Relaxed structures from a DFT study of these cases:
- Ag in place of one Ru atom in the top plane of the stepped Ru(10-15) surface
- Ag in place of one Ru atom 0.8 Å below the stepped Ru(10-15) surface
- Ag in place of one Ru atom 2.3 Å below the stepped Ru(10-15) surface
- Ag in place of one Ru atom 3.9 Å below the stepped Ru(10-15) surface

They can include metastable forms, forms that only their symmetry keeps from distorting, and reference structures, such as a clean host or a free molecule. Many lattices were held, and may come from another functional. Learned potentials proposed many of the starting structures, and made any amorphous part.

A slab (78 Ru atoms), relaxed in rev-vdW-DF2 with the first 21 atoms held:
78
Lattice="12.5576 0 0 -0.8766 8.0795 0 0 0 23.3" pbc="T T F"
Ru 1.042 0.113 5.5
Ru 0.75 2.806 5.5
Ru 0.458 5.499 5.5
Ru 6.737 2.093 5.634
Ru 6.444 4.787 5.634
Ru 6.152 7.48 5.634
Ru 11.262 1.222 6.303
Ru 10.97 3.915 6.303
Ru 10.678 6.608 6.303
Ru 4.691 0.509 6.437
Ru 4.399 3.202 6.437
Ru 4.107 5.895 6.437
Ru 8.925 2.331 7.106
Ru 8.632 5.024 7.106
Ru 8.34 7.717 7.106
Ru 2.354 1.618 7.24
Ru 2.061 4.311 7.24
Ru 1.769 7.004 7.24
Ru 6.879 0.746 7.909
Ru 6.587 3.439 7.909
Ru 6.295 6.133 7.909
Ru 0.293 0.03 7.951
Ru 0.001 2.724 7.951
Ru -0.291 5.417 7.951
Ru 4.536 1.854 8.661
Ru 4.244 4.547 8.661
Ru 3.952 7.24 8.661
Ru 10.531 1.144 8.793
Ru 10.238 3.837 8.793
Ru 9.946 6.53 8.793
Ru 2.497 0.271 9.493
Ru 2.205 2.964 9.493
Ru 1.913 5.657 9.493
Ru 8.193 2.252 9.614
Ru 7.901 4.945 9.614
Ru 7.609 7.638 9.614
Ru 0.147 1.378 10.257
Ru -0.145 4.071 10.256
Ru -0.437 6.764 10.257
Ru 6.146 0.666 10.428
Ru 5.854 3.359 10.428
Ru 5.562 6.052 10.428
Ru 10.372 2.489 11.09
Ru 10.08 5.182 11.09
Ru 9.788 7.875 11.09
Ru 3.798 1.774 11.232
Ru 3.506 4.467 11.232
Ru 3.213 7.16 11.232
Ru 8.342 0.905 11.903
Ru 8.05 3.598 11.903
Ru 7.757 6.292 11.903
Ru 1.754 0.19 12.016
Ru 1.462 2.883 12.016
Ru 1.17 5.576 12.016
Ru 6.009 2.015 12.696
Ru 5.717 4.708 12.696
Ru 5.425 7.401 12.696
Ru 11.982 1.304 12.82
Ru 11.69 3.997 12.82
Ru 11.397 6.69 12.82
Ru 3.928 0.425 13.535
Ru 3.636 3.119 13.535
Ru 3.344 5.812 13.535
Ru 9.633 2.408 13.644
Ru 9.341 5.102 13.644
Ru 9.049 7.795 13.644
Ru 1.57 1.532 14.23
Ru 1.278 4.225 14.23
Ru 0.986 6.919 14.23
Ru 7.564 0.82 14.362
Ru 7.272 3.513 14.362
Ru 6.98 6.207 14.362
Ru 11.884 2.657 14.968
Ru 11.591 5.35 14.968
Ru 11.299 8.043 14.968
Ru 5.329 1.94 15.115
Ru 5.037 4.633 15.115
Ru 4.745 7.326 15.115

A slab (1 Ag and 77 Ru atoms), relaxed in rev-vdW-DF2 with the first 21 atoms held:
78
Lattice="12.5576 0 0 -0.8766 8.0795 0 0 0 23.3" pbc="T T F"
Ru 1.042 0.113 5.5
Ru 0.75 2.806 5.5
Ru 0.458 5.499 5.5
Ru 6.737 2.093 5.634
Ru 6.444 4.787 5.634
Ru 6.152 7.48 5.634
Ru 11.262 1.222 6.303
Ru 10.97 3.915 6.303
Ru 10.678 6.608 6.303
Ru 4.691 0.509 6.437
Ru 4.399 3.202 6.437
Ru 4.107 5.895 6.437
Ru 8.925 2.331 7.106
Ru 8.632 5.024 7.106
Ru 8.34 7.717 7.106
Ru 2.354 1.618 7.24
Ru 2.061 4.311 7.24
Ru 1.769 7.004 7.24
Ru 6.879 0.746 7.909
Ru 6.587 3.439 7.909
Ru 6.295 6.133 7.909
Ru 0.292 0.031 7.945
Ru 0.001 2.723 7.944
Ru -0.291 5.416 7.943
Ru 4.546 1.853 8.671
Ru 4.242 4.547 8.662
Ru 3.961 7.245 8.673
Ru 10.53 1.144 8.794
Ru 10.241 3.837 8.791
Ru 9.947 6.53 8.791
Ru 2.495 0.27 9.491
Ru 2.206 2.965 9.494
Ru 1.913 5.655 9.495
Ru 8.196 2.256 9.614
Ru 7.904 4.945 9.618
Ru 7.612 7.635 9.615
Ru 0.142 1.377 10.251
Ru -0.137 4.072 10.254
Ru -0.438 6.762 10.25
Ru 6.152 0.667 10.439
Ru 5.856 3.367 10.435
Ru 5.565 6.045 10.434
Ru 10.375 2.488 11.093
Ru 10.088 5.181 11.086
Ru 9.791 7.876 11.092
Ru 3.797 1.764 11.227
Ru 3.511 4.466 11.242
Ru 3.209 7.168 11.228
Ru 8.348 0.906 11.897
Ru 8.052 3.6 11.908
Ru 7.76 6.289 11.906
Ru 1.755 0.189 12.023
Ru 1.458 2.879 12.015
Ru 1.166 5.578 12.016
Ru 6.012 2.028 12.694
Ru 5.684 4.704 12.701
Ru 5.431 7.387 12.694
Ru 11.989 1.304 12.811
Ru 11.702 3.998 12.812
Ru 11.4 6.687 12.814
Ru 3.915 0.425 13.533
Ru 3.624 3.115 13.489
Ru 3.331 5.809 13.489
Ru 9.342 5.103 13.637
Ru 9.604 2.418 13.665
Ru 9.025 7.777 13.66
Ru 1.556 1.529 14.24
Ru 1.292 4.225 14.226
Ru 0.967 6.917 14.24
Ru 7.583 0.824 14.357
Ru 7.344 3.491 14.362
Ru 7.046 6.246 14.361
Ru 11.868 2.658 14.956
Ru 11.585 5.337 14.962
Ru 11.28 8.041 14.957
Ru 5.336 1.86 15.103
Ru 4.733 7.405 15.102
Ag 4.962 4.625 15.458

A slab (1 Ag and 77 Ru atoms), relaxed in rev-vdW-DF2 with the first 21 atoms held:
78
Lattice="12.5576 0 0 -0.8766 8.0795 0 0 0 23.3" pbc="T T F"
Ru 1.042 0.113 5.5
Ru 0.75 2.806 5.5
Ru 0.458 5.499 5.5
Ru 6.737 2.093 5.634
Ru 6.444 4.787 5.634
Ru 6.152 7.48 5.634
Ru 11.262 1.222 6.303
Ru 10.97 3.915 6.303
Ru 10.678 6.608 6.303
Ru 4.691 0.509 6.437
Ru 4.399 3.202 6.437
Ru 4.107 5.895 6.437
Ru 8.925 2.331 7.106
Ru 8.632 5.024 7.106
Ru 8.34 7.717 7.106
Ru 2.354 1.618 7.24
Ru 2.061 4.311 7.24
Ru 1.769 7.004 7.24
Ru 6.879 0.746 7.909
Ru 6.587 3.439 7.909
Ru 6.295 6.133 7.909
Ru 0.292 0.03 7.948
Ru 0.001 2.725 7.95
Ru -0.29 5.416 7.948
Ru 4.536 1.854 8.656
Ru 4.244 4.55 8.659
Ru 3.951 7.238 8.659
Ru 10.529 1.144 8.791
Ru 10.237 3.836 8.791
Ru 9.944 6.529 8.792
Ru 2.495 0.27 9.488
Ru 2.203 2.964 9.488
Ru 1.919 5.657 9.501
Ru 8.193 2.252 9.621
Ru 7.898 4.948 9.613
Ru 7.607 7.636 9.614
Ru 0.143 1.377 10.255
Ru -0.149 4.071 10.256
Ru -0.436 6.764 10.25
Ru 6.135 0.666 10.422
Ru 5.845 3.361 10.421
Ru 5.561 6.053 10.438
Ru 10.37 2.49 11.086
Ru 10.084 5.182 11.085
Ru 9.791 7.874 11.085
Ru 3.794 1.774 11.222
Ru 3.509 4.466 11.228
Ru 3.216 7.163 11.23
Ru 8.331 0.9 11.901
Ru 8.039 3.603 11.901
Ru 7.726 6.289 11.904
Ru 1.755 0.188 12.008
Ru 1.469 2.886 12.01
Ru 1.169 5.576 12.01
Ru 5.999 2.015 12.695
Ru 5.728 4.726 12.687
Ru 5.438 7.386 12.687
Ru 11.98 1.293 12.819
Ru 11.685 4.007 12.824
Ru 11.407 6.69 12.824
Ru 3.908 0.431 13.539
Ru 3.62 3.112 13.538
Ru 3.339 5.81 13.511
Ru 9.397 5.075 13.599
Ru 9.096 7.835 13.6
Ru 9.628 2.408 13.65
Ru 1.571 1.538 14.213
Ru 1.276 4.224 14.223
Ru 1 6.914 14.223
Ru 7.555 0.877 14.359
Ru 7.277 3.461 14.359
Ag 7.207 6.234 14.812
Ru 11.877 2.652 14.97
Ru 11.608 5.351 14.979
Ru 11.32 8.047 14.975
Ru 5.292 1.935 15.11
Ru 4.992 4.606 15.078
Ru 4.694 7.346 15.079

A slab (1 Ag and 77 Ru atoms), relaxed in rev-vdW-DF2 with the first 21 atoms held:
78
Lattice="12.5576 0 0 -0.8766 8.0795 0 0 0 23.3" pbc="T T F"
Ru 1.042 0.113 5.5
Ru 0.75 2.806 5.5
Ru 0.458 5.499 5.5
Ru 6.737 2.093 5.634
Ru 6.444 4.787 5.634
Ru 6.152 7.48 5.634
Ru 11.262 1.222 6.303
Ru 10.97 3.915 6.303
Ru 10.678 6.608 6.303
Ru 4.691 0.509 6.437
Ru 4.399 3.202 6.437
Ru 4.107 5.895 6.437
Ru 8.925 2.331 7.106
Ru 8.632 5.024 7.106
Ru 8.34 7.717 7.106
Ru 2.354 1.618 7.24
Ru 2.061 4.311 7.24
Ru 1.769 7.004 7.24
Ru 6.879 0.746 7.909
Ru 6.587 3.439 7.909
Ru 6.295 6.133 7.909
Ru 0.296 0.026 7.944
Ru 0.003 2.728 7.944
Ru -0.292 5.416 7.955
Ru 4.539 1.854 8.662
Ru 4.246 4.55 8.664
Ru 3.955 7.239 8.667
Ru 10.536 1.143 8.806
Ru 10.237 3.843 8.787
Ru 9.948 6.523 8.787
Ru 2.499 0.269 9.495
Ru 2.205 2.964 9.493
Ru 1.916 5.657 9.495
Ru 8.183 2.253 9.616
Ru 7.893 4.944 9.61
Ru 7.599 7.635 9.614
Ru 0.164 1.379 10.189
Ru -0.14 4.061 10.255
Ru -0.434 6.771 10.256
Ru 6.157 0.666 10.437
Ru 5.854 3.36 10.431
Ru 5.564 6.051 10.43
Ru 10.334 2.511 11.037
Ru 9.757 7.842 11.035
Ru 10.076 5.18 11.083
Ru 3.796 1.77 11.245
Ru 3.5 4.455 11.24
Ru 3.206 7.17 11.241
Ru 8.378 0.909 11.925
Ru 8.055 3.586 11.915
Ru 7.759 6.304 11.914
Ru 1.783 0.178 12.028
Ru 1.489 2.895 12.028
Ru 1.169 5.573 12.022
Ru 6.015 2.017 12.698
Ru 5.715 4.707 12.703
Ru 5.428 7.397 12.696
Ag 11.938 1.295 12.782
Ru 11.685 4.047 12.819
Ru 11.406 6.631 12.818
Ru 3.348 5.81 13.541
Ru 3.918 0.428 13.562
Ru 3.634 3.114 13.556
Ru 9.37 5.105 13.62
Ru 9.602 2.453 13.743
Ru 9.033 7.743 13.741
Ru 1.288 4.228 14.229
Ru 0.999 6.909 14.228
Ru 1.591 1.53 14.271
Ru 7.569 0.82 14.372
Ru 7.274 3.497 14.373
Ru 6.982 6.222 14.37
Ru 11.819 2.741 15.018
Ru 11.631 5.349 15.021
Ru 11.26 7.934 15.015
Ru 5.327 1.939 15.121
Ru 5.035 4.636 15.124
Ru 4.746 7.324 15.117

A slab (1 Ag and 77 Ru atoms), relaxed in rev-vdW-DF2 with the first 21 atoms held:
78
Lattice="12.5576 0 0 -0.8766 8.0795 0 0 0 23.3" pbc="T T F"
Ru 1.042 0.113 5.5
Ru 0.75 2.806 5.5
Ru 0.458 5.499 5.5
Ru 6.737 2.093 5.634
Ru 6.444 4.787 5.634
Ru 6.152 7.48 5.634
Ru 11.262 1.222 6.303
Ru 10.97 3.915 6.303
Ru 10.678 6.608 6.303
Ru 4.691 0.509 6.437
Ru 4.399 3.202 6.437
Ru 4.107 5.895 6.437
Ru 8.925 2.331 7.106
Ru 8.632 5.024 7.106
Ru 8.34 7.717 7.106
Ru 2.354 1.618 7.24
Ru 2.061 4.311 7.24
Ru 1.769 7.004 7.24
Ru 6.879 0.746 7.909
Ru 6.587 3.439 7.909
Ru 6.295 6.133 7.909
Ru -0.008 2.724 7.949
Ru -0.299 5.416 7.949
Ru 0.293 0.03 7.956
Ru 4.238 4.549 8.619
Ru 4.536 1.86 8.668
Ru 3.952 7.236 8.669
Ru 10.53 1.144 8.793
Ru 10.239 3.835 8.797
Ru 9.943 6.531 8.794
Ru 2.496 0.272 9.491
Ru 2.182 2.947 9.46
Ru 1.883 5.669 9.463
Ru 8.186 2.261 9.621
Ru 7.897 4.946 9.617
Ru 7.604 7.628 9.624
Ru -0.444 6.767 10.25
Ru 0.139 1.373 10.253
Ru -0.14 4.072 10.253
Ru 6.143 0.666 10.442
Ru 5.895 3.345 10.427
Ru 5.599 6.078 10.428
Ru 10.371 2.486 11.087
Ru 10.08 5.182 11.09
Ru 9.787 7.878 11.096
Ru 3.802 1.722 11.25
Ru 3.205 7.215 11.25
Ag 3.515 4.47 11.266
Ru 8.344 0.906 11.912
Ru 8.062 3.602 11.913
Ru 7.769 6.293 11.912
Ru 1.757 0.191 12.025
Ru 1.429 2.859 12.024
Ru 1.129 5.595 12.025
Ru 6.01 2.024 12.714
Ru 5.753 4.712 12.743
Ru 5.428 7.394 12.715
Ru 11.995 1.315 12.819
Ru 11.689 3.996 12.826
Ru 11.411 6.682 12.819
Ru 3.933 0.428 13.557
Ru 9.64 2.405 13.649
Ru 9.347 5.105 13.647
Ru 3.346 5.848 13.649
Ru 3.644 3.089 13.65
Ru 9.046 7.799 13.667
Ru 1.566 1.544 14.246
Ru 1.283 4.226 14.225
Ru 0.985 6.906 14.246
Ru 7.582 0.824 14.367
Ru 7.294 3.509 14.382
Ru 7.001 6.218 14.381
Ru 11.887 2.661 14.979
Ru 11.598 5.347 14.979
Ru 11.271 8.039 14.964
Ru 5.348 1.947 15.145
Ru 5.057 4.636 15.14
Ru 4.762 7.326 15.144
